Relaxed structures from a DFT study of these cases:
- a 2-atom Ru cluster on Ag(111)
- a single Ru adatom on Ag(111)
- a 3-atom Ru cluster on Ag(111)
- a 4-atom Ru cluster on Ag(111)
- a 5-atom Ru cluster on Ag(111)
- a 6-atom Ru cluster on Ag(111)

They can include metastable forms and reference structures, such as a clean host or a free molecule. Learned potentials proposed many of the starting structures, and made any amorphous part.

A slab (Ag64Ru4, net moment 6.9 μB), relaxed in r2SCAN+rVV10 with the first 32 atoms held:
68
Lattice="11.5315 0 0 5.7657 9.9866 0 0 0 25.6" pbc="T T F"
Ag 1.441 0.832 2
Ag 4.324 0.832 2
Ag 7.207 0.832 2
Ag 10.09 0.832 2
Ag 2.883 3.329 2
Ag 5.766 3.329 2
Ag 8.649 3.329 2
Ag 11.532 3.329 2
Ag 4.324 5.826 2
Ag 7.207 5.826 2
Ag 10.09 5.826 2
Ag 12.973 5.826 2
Ag 5.766 8.322 2
Ag 8.649 8.322 2
Ag 11.532 8.322 2
Ag 14.414 8.322 2
Ag 2.883 1.664 4.354
Ag 5.766 1.664 4.354
Ag 8.649 1.664 4.354
Ag 11.532 1.664 4.354
Ag 4.324 4.161 4.354
Ag 7.207 4.161 4.354
Ag 10.09 4.161 4.354
Ag 12.973 4.161 4.354
Ag 5.766 6.658 4.354
Ag 8.649 6.658 4.354
Ag 11.532 6.658 4.354
Ag 14.414 6.658 4.354
Ag 7.207 9.154 4.354
Ag 10.09 9.154 4.354
Ag 12.973 9.154 4.354
Ag 15.856 9.154 4.354
Ag 10.079 7.514 6.644
Ag 11.504 9.984 6.644
Ag 2.849 0.017 6.687
Ag 4.335 2.506 6.693
Ag 7.205 2.49 6.652
Ag 10.108 2.486 6.665
Ag 12.97 2.506 6.695
Ag 2.899 4.997 6.693
Ag 5.789 4.982 6.714
Ag 8.653 4.998 6.655
Ag 11.545 4.988 6.664
Ag 4.328 7.475 6.694
Ag 7.204 7.472 6.698
Ag 12.967 7.495 6.683
Ag 14.427 9.98 6.667
Ag 17.286 9.984 6.699
Ag 7.141 0.738 8.924
Ag 8.664 3.315 8.894
Ag 10.142 5.929 8.924
Ag 4.28 0.83 9.017
Ag 2.888 3.33 9.028
Ag 13.009 5.833 9.025
Ag 5.769 8.315 9.031
Ag 11.522 8.328 9.009
Ag 14.427 8.293 9.028
Ag 8.628 8.355 9.022
Ag 10.052 0.789 9.081
Ag 1.381 0.866 9.077
Ag 5.762 3.28 9.091
Ag 11.553 3.387 9.064
Ag 4.379 5.796 9.064
Ag 7.254 5.842 9.114
Ru 7.962 1.854 11.191
Ru 9.52 4.684 11.188
Ru 10.181 2.479 11.263
Ru 7.297 4.063 11.266

A slab (Ag64Ru4, net moment 4.2 μB), relaxed in RPBE with the first 32 atoms held:
68
Lattice="11.9102 0 0 5.9551 10.3145 0 0 0 26.4407" pbc="T T F"
Ag 1.488 0.859 2.066
Ag 4.466 0.859 2.066
Ag 7.444 0.859 2.066
Ag 10.421 0.859 2.066
Ag 2.978 3.438 2.066
Ag 5.955 3.438 2.066
Ag 8.933 3.438 2.066
Ag 11.911 3.438 2.066
Ag 4.466 6.017 2.066
Ag 7.444 6.017 2.066
Ag 10.421 6.017 2.066
Ag 13.399 6.017 2.066
Ag 5.955 8.595 2.066
Ag 8.933 8.595 2.066
Ag 11.911 8.595 2.066
Ag 14.887 8.595 2.066
Ag 2.978 1.719 4.497
Ag 5.955 1.719 4.497
Ag 8.933 1.719 4.497
Ag 11.911 1.719 4.497
Ag 4.466 4.298 4.497
Ag 7.444 4.298 4.497
Ag 10.421 4.298 4.497
Ag 13.399 4.298 4.497
Ag 5.955 6.877 4.497
Ag 8.933 6.877 4.497
Ag 11.911 6.877 4.497
Ag 14.887 6.877 4.497
Ag 7.444 9.455 4.497
Ag 10.421 9.455 4.497
Ag 13.399 9.455 4.497
Ag 16.377 9.455 4.497
Ag 1.525 2.556 6.844
Ag 7.408 2.556 6.844
Ag 10.422 2.558 6.819
Ag 0.002 0.002 6.92
Ag 2.964 0.005 6.918
Ag 5.969 0.005 6.918
Ag 8.931 0.002 6.919
Ag 4.467 2.594 6.908
Ag 5.975 5.161 6.93
Ag 8.94 5.186 6.854
Ag 11.903 5.186 6.854
Ag 14.868 5.161 6.929
Ag 4.466 7.735 6.901
Ag 7.443 7.729 6.914
Ag 13.4 7.729 6.914
Ag 10.421 7.753 6.902
Ag 8.865 3.436 9.065
Ag 11.978 3.436 9.065
Ag 10.421 0.812 9.349
Ag 4.466 0.864 9.314
Ag 4.466 6.01 9.313
Ag 10.421 6.071 9.332
Ag 5.963 8.569 9.314
Ag 8.923 8.623 9.319
Ag 11.919 8.623 9.319
Ag 14.88 8.57 9.314
Ag 2.99 3.432 9.358
Ag 5.943 3.432 9.359
Ag 1.452 0.872 9.463
Ag 7.48 0.872 9.461
Ag 7.488 6.007 9.455
Ag 13.354 6.007 9.454
Ru 9.265 2.288 11.527
Ru 11.576 2.288 11.527
Ru 9.268 4.598 11.522
Ru 11.575 4.599 11.521

A slab (Ag64Ru4, net moment 0.1 μB), relaxed in PBEsol with the first 32 atoms held:
68
Lattice="11.467 0 0 5.7335 9.9307 0 0 0 25.4569" pbc="T T F"
Ag 1.433 0.827 1.989
Ag 4.3 0.827 1.989
Ag 7.167 0.827 1.989
Ag 10.034 0.827 1.989
Ag 2.867 3.31 1.989
Ag 5.734 3.31 1.989
Ag 8.601 3.31 1.989
Ag 11.467 3.31 1.989
Ag 4.3 5.793 1.989
Ag 7.167 5.793 1.989
Ag 10.034 5.793 1.989
Ag 12.901 5.793 1.989
Ag 5.734 8.275 1.989
Ag 8.601 8.275 1.989
Ag 11.467 8.275 1.989
Ag 14.333 8.275 1.989
Ag 2.867 1.655 4.33
Ag 5.734 1.655 4.33
Ag 8.601 1.655 4.33
Ag 11.467 1.655 4.33
Ag 4.3 4.138 4.33
Ag 7.167 4.138 4.33
Ag 10.034 4.138 4.33
Ag 12.901 4.138 4.33
Ag 5.734 6.621 4.33
Ag 8.601 6.621 4.33
Ag 11.467 6.621 4.33
Ag 14.333 6.621 4.33
Ag 7.167 9.103 4.33
Ag 10.034 9.103 4.33
Ag 12.9 9.103 4.33
Ag 15.767 9.103 4.33
Ag 1.474 2.462 6.596
Ag 7.127 2.462 6.596
Ag 10.035 2.458 6.564
Ag 8.606 5.001 6.599
Ag 11.461 5.001 6.6
Ag 2.858 0.008 6.666
Ag 5.743 0.008 6.666
Ag 4.301 2.501 6.664
Ag 5.75 4.972 6.681
Ag 14.318 4.972 6.681
Ag 4.3 7.449 6.656
Ag 7.167 7.444 6.665
Ag 12.9 7.444 6.665
Ag 10.034 7.476 6.651
Ag 5.741 9.929 6.665
Ag 14.327 9.93 6.664
Ag 8.547 3.32 8.721
Ag 11.523 3.319 8.723
Ag 4.301 0.838 8.979
Ag 10.034 0.79 8.983
Ag 2.875 3.312 9.023
Ag 5.727 3.312 9.024
Ag 4.3 5.792 8.982
Ag 10.033 5.852 8.972
Ag 5.74 8.259 8.981
Ag 8.592 8.307 8.982
Ag 11.476 8.307 8.983
Ag 14.327 8.259 8.981
Ag 1.412 0.843 9.089
Ag 7.189 0.843 9.09
Ag 7.196 5.794 9.088
Ag 12.87 5.794 9.088
Ru 8.893 2.186 11.098
Ru 11.168 2.183 11.104
Ru 8.895 4.453 11.102
Ru 11.167 4.45 11.099

A slab (Ag64Ru5, net moment 1.2 μB), relaxed in r2SCAN+rVV10 with the first 32 atoms held:
69
Lattice="11.5315 0 0 5.7657 9.9866 0 0 0 25.6" pbc="T T F"
Ag 1.441 0.832 2
Ag 4.324 0.832 2
Ag 7.207 0.832 2
Ag 10.09 0.832 2
Ag 2.883 3.329 2
Ag 5.766 3.329 2
Ag 8.649 3.329 2
Ag 11.532 3.329 2
Ag 4.324 5.826 2
Ag 7.207 5.826 2
Ag 10.09 5.826 2
Ag 12.973 5.826 2
Ag 5.766 8.322 2
Ag 8.649 8.322 2
Ag 11.532 8.322 2
Ag 14.414 8.322 2
Ag 2.883 1.664 4.354
Ag 5.766 1.664 4.354
Ag 8.649 1.664 4.354
Ag 11.532 1.664 4.354
Ag 4.324 4.161 4.354
Ag 7.207 4.161 4.354
Ag 10.09 4.161 4.354
Ag 12.973 4.161 4.354
Ag 5.766 6.658 4.354
Ag 8.649 6.658 4.354
Ag 11.532 6.658 4.354
Ag 14.414 6.658 4.354
Ag 7.207 9.154 4.354
Ag 10.09 9.154 4.354
Ag 12.973 9.154 4.354
Ag 15.856 9.154 4.354
Ag 8.639 0.047 6.636
Ag 5.8 4.989 6.639
Ag 14.391 4.968 6.635
Ag 4.346 7.511 6.6
Ag 2.878 0.001 6.705
Ag 11.509 0.01 6.729
Ag 1.445 2.486 6.706
Ag 4.329 2.502 6.725
Ag 7.186 2.524 6.677
Ag 10.08 2.468 6.731
Ag 8.656 5.003 6.707
Ag 11.514 4.963 6.682
Ag 7.228 7.491 6.691
Ag 10.115 7.494 6.729
Ag 12.945 7.462 6.656
Ag 11.529 9.955 6.71
Ag 4.323 5.825 8.779
Ag 14.406 8.354 8.782
Ag 7.156 0.94 8.966
Ag 11.502 3.272 9.05
Ag 12.927 5.736 9.008
Ag 5.86 8.312 9.025
Ag 8.709 8.32 9.048
Ag 1.435 0.822 9.056
Ag 4.326 0.83 9.05
Ag 2.864 3.308 9.118
Ag 8.646 3.335 9.05
Ag 5.737 3.39 9.112
Ag 7.234 5.828 9.117
Ag 10.103 5.824 9.054
Ag 10.05 0.772 9.296
Ag 11.608 8.321 9.285
Ru 3.326 5.221 11.203
Ru 5.348 6.394 11.206
Ru 13.644 7.232 11.171
Ru 15.735 8.449 11.182
Ru 13.643 9.635 11.197

A slab (Ag64Ru5, net moment 9.2 μB), relaxed in r2SCAN+rVV10 with the first 32 atoms held:
69
Lattice="11.5315 0 0 5.7657 9.9866 0 0 0 25.6" pbc="T T F"
Ag 1.441 0.832 2
Ag 4.324 0.832 2
Ag 7.207 0.832 2
Ag 10.09 0.832 2
Ag 2.883 3.329 2
Ag 5.766 3.329 2
Ag 8.649 3.329 2
Ag 11.532 3.329 2
Ag 4.324 5.826 2
Ag 7.207 5.826 2
Ag 10.09 5.826 2
Ag 12.973 5.826 2
Ag 5.766 8.322 2
Ag 8.649 8.322 2
Ag 11.532 8.322 2
Ag 14.414 8.322 2
Ag 2.883 1.664 4.354
Ag 5.766 1.664 4.354
Ag 8.649 1.664 4.354
Ag 11.532 1.664 4.354
Ag 4.324 4.161 4.354
Ag 7.207 4.161 4.354
Ag 10.09 4.161 4.354
Ag 12.973 4.161 4.354
Ag 5.766 6.658 4.354
Ag 8.649 6.658 4.354
Ag 11.532 6.658 4.354
Ag 14.414 6.658 4.354
Ag 7.207 9.154 4.354
Ag 10.09 9.154 4.354
Ag 12.973 9.154 4.354
Ag 15.856 9.154 4.354
Ag 4.291 2.479 6.636
Ag 7.251 2.473 6.633
Ag 5.782 5.008 6.612
Ag 14.388 4.973 6.643
Ag 15.855 7.536 6.638
Ag 5.758 0.01 6.719
Ag 10.087 2.5 6.708
Ag 12.951 2.483 6.685
Ag 8.653 4.987 6.699
Ag 11.534 4.996 6.707
Ag 7.205 7.497 6.7
Ag 10.088 7.487 6.7
Ag 12.978 7.474 6.719
Ag 5.766 9.978 6.71
Ag 8.653 9.983 6.705
Ag 14.398 9.978 6.713
Ag 5.79 3.277 8.772
Ag 4.286 5.881 8.794
Ag 10.084 0.826 9.042
Ag 2.835 3.295 9.017
Ag 7.243 5.842 9.024
Ag 11.534 8.321 9.039
Ag 1.429 0.815 9.053
Ag 4.308 0.836 9.133
Ag 7.204 0.837 9.104
Ag 8.645 3.333 9.133
Ag 11.517 3.322 9.054
Ag 10.1 5.822 9.05
Ag 12.979 5.803 9.14
Ag 5.768 8.305 9.14
Ag 8.652 8.325 9.051
Ag 14.411 8.327 9.091
Ru 4.617 2.915 11.179
Ru 6.69 4.111 11.177
Ru 3.426 4.974 11.192
Ru 5.497 6.171 11.194
Ru 5.06 4.527 13.089

A slab (Ag64Ru5, net moment 0.3 μB), relaxed in RPBE with the first 32 atoms held:
69
Lattice="11.9102 0 0 5.9551 10.3145 0 0 0 26.4407" pbc="T T F"
Ag 1.488 0.859 2.066
Ag 4.466 0.859 2.066
Ag 7.444 0.859 2.066
Ag 10.421 0.859 2.066
Ag 2.978 3.438 2.066
Ag 5.955 3.438 2.066
Ag 8.933 3.438 2.066
Ag 11.911 3.438 2.066
Ag 4.466 6.017 2.066
Ag 7.444 6.017 2.066
Ag 10.421 6.017 2.066
Ag 13.399 6.017 2.066
Ag 5.955 8.595 2.066
Ag 8.933 8.595 2.066
Ag 11.911 8.595 2.066
Ag 14.887 8.595 2.066
Ag 2.978 1.719 4.497
Ag 5.955 1.719 4.497
Ag 8.933 1.719 4.497
Ag 11.911 1.719 4.497
Ag 4.466 4.298 4.497
Ag 7.444 4.298 4.497
Ag 10.421 4.298 4.497
Ag 13.399 4.298 4.497
Ag 5.955 6.877 4.497
Ag 8.933 6.877 4.497
Ag 11.911 6.877 4.497
Ag 14.887 6.877 4.497
Ag 7.444 9.455 4.497
Ag 10.421 9.455 4.497
Ag 13.399 9.455 4.497
Ag 16.377 9.455 4.497
Ag 8.925 0.047 6.843
Ag 4.487 7.749 6.819
Ag 2.973 0 6.91
Ag 11.889 0.007 6.933
Ag 10.412 2.55 6.937
Ag 1.498 2.576 6.921
Ag 4.46 2.586 6.932
Ag 7.42 2.591 6.895
Ag 11.892 5.129 6.891
Ag 14.87 5.14 6.856
Ag 5.983 5.154 6.856
Ag 8.928 5.168 6.923
Ag 7.462 7.733 6.905
Ag 10.447 7.741 6.933
Ag 13.373 7.706 6.858
Ag 11.915 10.283 6.93
Ag 14.865 8.633 9.047
Ag 4.474 5.997 9.097
Ag 1.484 0.859 9.33
Ag 4.464 0.861 9.321
Ag 7.406 0.943 9.305
Ag 8.927 3.444 9.323
Ag 11.876 3.381 9.326
Ag 13.34 5.928 9.293
Ag 10.419 6.016 9.33
Ag 6.05 8.592 9.308
Ag 8.991 8.594 9.321
Ag 5.942 3.468 9.36
Ag 2.963 3.449 9.46
Ag 7.44 6.028 9.463
Ag 10.382 0.788 9.598
Ag 11.988 8.588 9.59
Ru 14.077 7.466 11.465
Ru 16.256 8.732 11.472
Ru 3.377 5.523 11.589
Ru 5.43 6.712 11.592
Ru 14.152 9.845 11.558

A slab (Ag64Ru5, net moment 0.7 μB), relaxed in PBEsol with the first 32 atoms held:
69
Lattice="11.467 0 0 5.7335 9.9307 0 0 0 25.4569" pbc="T T F"
Ag 1.433 0.827 1.989
Ag 4.3 0.827 1.989
Ag 7.167 0.827 1.989
Ag 10.034 0.827 1.989
Ag 2.867 3.31 1.989
Ag 5.734 3.31 1.989
Ag 8.601 3.31 1.989
Ag 11.467 3.31 1.989
Ag 4.3 5.793 1.989
Ag 7.167 5.793 1.989
Ag 10.034 5.793 1.989
Ag 12.901 5.793 1.989
Ag 5.734 8.275 1.989
Ag 8.601 8.275 1.989
Ag 11.467 8.275 1.989
Ag 14.333 8.275 1.989
Ag 2.867 1.655 4.33
Ag 5.734 1.655 4.33
Ag 8.601 1.655 4.33
Ag 11.467 1.655 4.33
Ag 4.3 4.138 4.33
Ag 7.167 4.138 4.33
Ag 10.034 4.138 4.33
Ag 12.901 4.138 4.33
Ag 5.734 6.621 4.33
Ag 8.601 6.621 4.33
Ag 11.467 6.621 4.33
Ag 14.333 6.621 4.33
Ag 7.167 9.103 4.33
Ag 10.034 9.103 4.33
Ag 12.9 9.103 4.33
Ag 15.767 9.103 4.33
Ag 8.59 0.051 6.597
Ag 7.142 2.505 6.639
Ag 11.442 4.933 6.637
Ag 14.314 4.942 6.6
Ag 5.765 4.961 6.608
Ag 7.191 7.444 6.648
Ag 12.872 7.415 6.609
Ag 4.322 7.467 6.562
Ag 2.861 -0.001 6.664
Ag 11.448 0.014 6.678
Ag 1.439 2.477 6.671
Ag 4.299 2.487 6.684
Ag 10.023 2.458 6.686
Ag 8.6 4.973 6.669
Ag 10.057 7.45 6.684
Ag 11.466 9.899 6.674
Ag 4.292 5.787 8.749
Ag 14.312 8.305 8.716
Ag 7.114 0.925 8.942
Ag 12.841 5.695 8.936
Ag 5.829 8.267 8.946
Ag 1.424 0.819 8.996
Ag 4.294 0.825 8.988
Ag 8.592 3.315 8.985
Ag 11.432 3.25 8.991
Ag 5.708 3.354 9.041
Ag 10.035 5.788 8.993
Ag 8.656 8.27 8.987
Ag 2.849 3.298 9.088
Ag 7.177 5.794 9.085
Ag 9.989 0.764 9.209
Ag 11.534 8.27 9.206
Ru 3.248 5.264 11.149
Ru 5.274 6.442 11.149
Ru 13.525 7.17 11.051
Ru 15.677 8.424 11.056
Ru 13.605 9.505 11.113

A slab (Ag64Ru5), relaxed in RPBE with the first 32 atoms held:
69
Lattice="11.9102 0 0 5.9551 10.3145 0 0 0 26.4407" pbc="T T F"
Ag 1.488 0.859 2.066
Ag 4.466 0.859 2.066
Ag 7.444 0.859 2.066
Ag 10.421 0.859 2.066
Ag 2.978 3.438 2.066
Ag 5.955 3.438 2.066
Ag 8.933 3.438 2.066
Ag 11.911 3.438 2.066
Ag 4.466 6.017 2.066
Ag 7.444 6.017 2.066
Ag 10.421 6.017 2.066
Ag 13.399 6.017 2.066
Ag 5.955 8.595 2.066
Ag 8.933 8.595 2.066
Ag 11.911 8.595 2.066
Ag 14.887 8.595 2.066
Ag 2.978 1.719 4.497
Ag 5.955 1.719 4.497
Ag 8.933 1.719 4.497
Ag 11.911 1.719 4.497
Ag 4.466 4.298 4.497
Ag 7.444 4.298 4.497
Ag 10.421 4.298 4.497
Ag 13.399 4.298 4.497
Ag 5.955 6.877 4.497
Ag 8.933 6.877 4.497
Ag 11.911 6.877 4.497
Ag 14.887 6.877 4.497
Ag 7.444 9.455 4.497
Ag 10.421 9.455 4.497
Ag 13.399 9.455 4.497
Ag 16.377 9.455 4.497
Ag 7.489 2.561 6.838
Ag 5.974 5.168 6.823
Ag 16.384 7.784 6.838
Ag 5.947 0.015 6.927
Ag 4.432 2.563 6.855
Ag 10.421 2.588 6.92
Ag 13.388 2.572 6.904
Ag 8.931 5.15 6.923
Ag 14.857 5.135 6.855
Ag 11.914 5.166 6.915
Ag 7.437 7.738 6.923
Ag 10.422 7.736 6.903
Ag 13.408 7.721 6.927
Ag 5.963 10.309 6.92
Ag 8.942 10.313 6.916
Ag 14.877 10.308 6.913
Ag 5.999 3.365 9.054
Ag 4.424 6.092 9.055
Ag 1.479 0.846 9.328
Ag 10.421 0.86 9.32
Ag 2.937 3.415 9.345
Ag 11.893 3.437 9.328
Ag 7.478 6.036 9.347
Ag 10.438 6.021 9.322
Ag 8.944 8.608 9.322
Ag 11.912 8.597 9.314
Ag 7.455 0.853 9.361
Ag 14.887 8.608 9.361
Ag 4.451 0.886 9.47
Ag 8.921 3.457 9.473
Ag 13.414 5.99 9.469
Ag 5.965 8.577 9.471
Ru 4.789 3.139 11.531
Ru 6.805 4.3 11.528
Ru 3.625 5.155 11.531
Ru 5.638 6.321 11.529
Ru 5.22 4.732 13.395

A slab (Ag64Ru5), relaxed in PBEsol with the first 32 atoms held:
69
Lattice="11.467 0 0 5.7335 9.9307 0 0 0 25.4569" pbc="T T F"
Ag 1.433 0.827 1.989
Ag 4.3 0.827 1.989
Ag 7.167 0.827 1.989
Ag 10.034 0.827 1.989
Ag 2.867 3.31 1.989
Ag 5.734 3.31 1.989
Ag 8.601 3.31 1.989
Ag 11.467 3.31 1.989
Ag 4.3 5.793 1.989
Ag 7.167 5.793 1.989
Ag 10.034 5.793 1.989
Ag 12.901 5.793 1.989
Ag 5.734 8.275 1.989
Ag 8.601 8.275 1.989
Ag 11.467 8.275 1.989
Ag 14.333 8.275 1.989
Ag 2.867 1.655 4.33
Ag 5.734 1.655 4.33
Ag 8.601 1.655 4.33
Ag 11.467 1.655 4.33
Ag 4.3 4.138 4.33
Ag 7.167 4.138 4.33
Ag 10.034 4.138 4.33
Ag 12.901 4.138 4.33
Ag 5.734 6.621 4.33
Ag 8.601 6.621 4.33
Ag 11.467 6.621 4.33
Ag 14.333 6.621 4.33
Ag 7.167 9.103 4.33
Ag 10.034 9.103 4.33
Ag 12.9 9.103 4.33
Ag 15.767 9.103 4.33
Ag 4.264 2.464 6.601
Ag 7.214 2.462 6.591
Ag 12.884 2.473 6.649
Ag 14.301 4.943 6.603
Ag 5.758 4.981 6.565
Ag 15.773 7.499 6.591
Ag 5.729 0.013 6.675
Ag 10.036 2.489 6.667
Ag 8.605 4.957 6.667
Ag 11.469 4.973 6.664
Ag 10.035 7.448 6.654
Ag 12.909 7.436 6.675
Ag 7.163 7.456 6.667
Ag 5.74 9.929 6.667
Ag 8.609 9.927 6.664
Ag 14.321 9.924 6.667
Ag 5.765 3.257 8.708
Ag 4.267 5.852 8.714
Ag 1.426 0.814 8.986
Ag 7.171 0.83 9.025
Ag 10.031 0.825 8.977
Ag 2.823 3.282 8.984
Ag 11.454 3.308 8.987
Ag 7.204 5.812 8.984
Ag 10.049 5.796 8.984
Ag 8.611 8.284 8.985
Ag 11.472 8.277 8.973
Ag 14.336 8.282 9.021
Ag 4.288 0.838 9.091
Ag 8.602 3.318 9.089
Ag 12.906 5.774 9.092
Ag 5.742 8.269 9.091
Ru 4.607 2.971 11.1
Ru 6.601 4.119 11.096
Ru 3.454 4.968 11.103
Ru 5.444 6.122 11.1
Ru 5.035 4.547 12.925

A slab (Ag64Ru6, net moment 4.6 μB), relaxed in r2SCAN+rVV10 with the first 32 atoms held:
70
Lattice="11.5315 0 0 5.7657 9.9866 0 0 0 25.6" pbc="T T F"
Ag 1.441 0.832 2
Ag 4.324 0.832 2
Ag 7.207 0.832 2
Ag 10.09 0.832 2
Ag 2.883 3.329 2
Ag 5.766 3.329 2
Ag 8.649 3.329 2
Ag 11.532 3.329 2
Ag 4.324 5.826 2
Ag 7.207 5.826 2
Ag 10.09 5.826 2
Ag 12.973 5.826 2
Ag 5.766 8.322 2
Ag 8.649 8.322 2
Ag 11.532 8.322 2
Ag 14.414 8.322 2
Ag 2.883 1.664 4.354
Ag 5.766 1.664 4.354
Ag 8.649 1.664 4.354
Ag 11.532 1.664 4.354
Ag 4.324 4.161 4.354
Ag 7.207 4.161 4.354
Ag 10.09 4.161 4.354
Ag 12.973 4.161 4.354
Ag 5.766 6.658 4.354
Ag 8.649 6.658 4.354
Ag 11.532 6.658 4.354
Ag 14.414 6.658 4.354
Ag 7.207 9.154 4.354
Ag 10.09 9.154 4.354
Ag 12.973 9.154 4.354
Ag 15.856 9.154 4.354
Ag 4.332 2.48 6.634
Ag 12.919 2.469 6.621
Ag 5.784 4.994 6.635
Ag 14.378 5.016 6.588
Ag 15.853 7.552 6.622
Ag 2.903 0.007 6.725
Ag 5.77 0.009 6.719
Ag 7.247 2.474 6.657
Ag 10.096 2.505 6.73
Ag 8.643 4.984 6.719
Ag 11.53 4.987 6.735
Ag 7.211 7.467 6.726
Ag 10.103 7.482 6.713
Ag 12.977 7.495 6.736
Ag 5.786 9.976 6.704
Ag 14.411 9.978 6.73
Ag 2.788 3.325 8.764
Ag 4.283 5.914 8.765
Ag 5.818 3.296 8.868
Ag 10.124 0.813 9.048
Ag 8.643 8.325 9.044
Ag 1.451 0.836 9.079
Ag 7.258 0.794 9.101
Ag 8.706 3.304 9.102
Ag 10.056 5.829 9.074
Ag 12.914 5.859 9.122
Ag 5.77 8.316 9.078
Ag 11.511 8.349 9.076
Ag 4.341 0.846 9.162
Ag 11.543 3.351 9.19
Ag 7.201 5.802 9.165
Ag 14.402 8.301 9.192
Ru 4.072 2.993 11.029
Ru 5.201 4.948 11.027
Ru 13.56 4.141 11.289
Ru 14.716 6.142 11.291
Ru 6.084 1.815 11.369
Ru 7.23 3.802 11.369

A slab (Ag64Ru6, net moment 4.4 μB), relaxed in r2SCAN+rVV10 with the first 32 atoms held:
70
Lattice="11.5315 0 0 5.7657 9.9866 0 0 0 25.6" pbc="T T F"
Ag 1.441 0.832 2
Ag 4.324 0.832 2
Ag 7.207 0.832 2
Ag 10.09 0.832 2
Ag 2.883 3.329 2
Ag 5.766 3.329 2
Ag 8.649 3.329 2
Ag 11.532 3.329 2
Ag 4.324 5.826 2
Ag 7.207 5.826 2
Ag 10.09 5.826 2
Ag 12.973 5.826 2
Ag 5.766 8.322 2
Ag 8.649 8.322 2
Ag 11.532 8.322 2
Ag 14.414 8.322 2
Ag 2.883 1.664 4.354
Ag 5.766 1.664 4.354
Ag 8.649 1.664 4.354
Ag 11.532 1.664 4.354
Ag 4.324 4.161 4.354
Ag 7.207 4.161 4.354
Ag 10.09 4.161 4.354
Ag 12.973 4.161 4.354
Ag 5.766 6.658 4.354
Ag 8.649 6.658 4.354
Ag 11.532 6.658 4.354
Ag 14.414 6.658 4.354
Ag 7.207 9.154 4.354
Ag 10.09 9.154 4.354
Ag 12.973 9.154 4.354
Ag 15.856 9.154 4.354
Ag 1.439 2.478 6.604
Ag 4.356 2.463 6.647
Ag 10.057 2.463 6.648
Ag 11.542 5.048 6.636
Ag 14.406 5.05 6.632
Ag 5.759 0 6.716
Ag 8.659 0.001 6.717
Ag 7.206 2.514 6.712
Ag 5.74 4.994 6.732
Ag 8.676 4.994 6.732
Ag 4.334 7.483 6.724
Ag 7.208 7.485 6.716
Ag 10.083 7.483 6.724
Ag 12.974 7.52 6.72
Ag 8.673 9.957 6.666
Ag 17.276 9.958 6.67
Ag 2.933 3.402 8.771
Ag 11.471 3.399 8.778
Ag 1.45 0.77 8.874
Ag 7.211 0.83 9.041
Ag 7.208 5.782 9.049
Ag 5.758 3.304 9.09
Ag 8.649 3.304 9.085
Ag 12.975 5.884 9.104
Ag 5.754 8.256 9.101
Ag 8.662 8.255 9.101
Ag 11.523 8.343 9.083
Ag 14.427 8.345 9.081
Ag 4.312 0.813 9.156
Ag 10.116 0.816 9.167
Ag 4.294 5.823 9.181
Ag 10.124 5.823 9.181
Ru 2.597 2.12 11.035
Ru 11.869 2.117 11.036
Ru 2.618 4.469 11.29
Ru 11.842 4.465 11.291
Ru 6.09 9.77 11.371
Ru 8.383 9.775 11.373

A slab (Ag64Ru6, net moment 0.1 μB), relaxed in r2SCAN+rVV10 with the first 32 atoms held:
70
Lattice="11.5315 0 0 5.7657 9.9866 0 0 0 25.6" pbc="T T F"
Ag 1.441 0.832 2
Ag 4.324 0.832 2
Ag 7.207 0.832 2
Ag 10.09 0.832 2
Ag 2.883 3.329 2
Ag 5.766 3.329 2
Ag 8.649 3.329 2
Ag 11.532 3.329 2
Ag 4.324 5.826 2
Ag 7.207 5.826 2
Ag 10.09 5.826 2
Ag 12.973 5.826 2
Ag 5.766 8.322 2
Ag 8.649 8.322 2
Ag 11.532 8.322 2
Ag 14.414 8.322 2
Ag 2.883 1.664 4.354
Ag 5.766 1.664 4.354
Ag 8.649 1.664 4.354
Ag 11.532 1.664 4.354
Ag 4.324 4.161 4.354
Ag 7.207 4.161 4.354
Ag 10.09 4.161 4.354
Ag 12.973 4.161 4.354
Ag 5.766 6.658 4.354
Ag 8.649 6.658 4.354
Ag 11.532 6.658 4.354
Ag 14.414 6.658 4.354
Ag 7.207 9.154 4.354
Ag 10.09 9.154 4.354
Ag 12.973 9.154 4.354
Ag 15.856 9.154 4.354
Ag 8.695 0.009 6.567
Ag 7.209 2.551 6.63
Ag 4.38 7.457 6.624
Ag 12.922 7.473 6.633
Ag 11.48 9.964 6.625
Ag 2.875 0.014 6.705
Ag 4.333 2.492 6.72
Ag 10.087 2.507 6.705
Ag 12.973 2.502 6.701
Ag 5.75 4.975 6.732
Ag 8.65 4.995 6.704
Ag 11.535 4.997 6.705
Ag 14.403 5.012 6.72
Ag 7.2 7.497 6.715
Ag 10.064 7.486 6.691
Ag 5.769 9.98 6.717
Ag 7.227 0.815 8.701
Ag 14.441 8.289 8.727
Ag 1.442 0.848 9.05
Ag 2.895 3.348 9.037
Ag 11.544 3.361 9.041
Ag 7.191 5.826 9.045
Ag 10.079 5.834 9.045
Ag 8.619 8.331 9.048
Ag 4.314 0.828 9.14
Ag 10.114 0.879 9.055
Ag 5.799 3.277 9.146
Ag 8.653 3.343 9.131
Ag 4.324 5.836 9.1
Ag 11.481 8.323 9.052
Ag 12.96 5.873 9.165
Ag 5.738 8.347 9.181
Ru 6.249 0.228 11.144
Ru 8.215 1.371 11.16
Ru 13.303 8.007 11.183
Ru 15.268 9.146 11.168
Ru 8.858 0.298 13.082
Ru 12.646 9.106 13.083
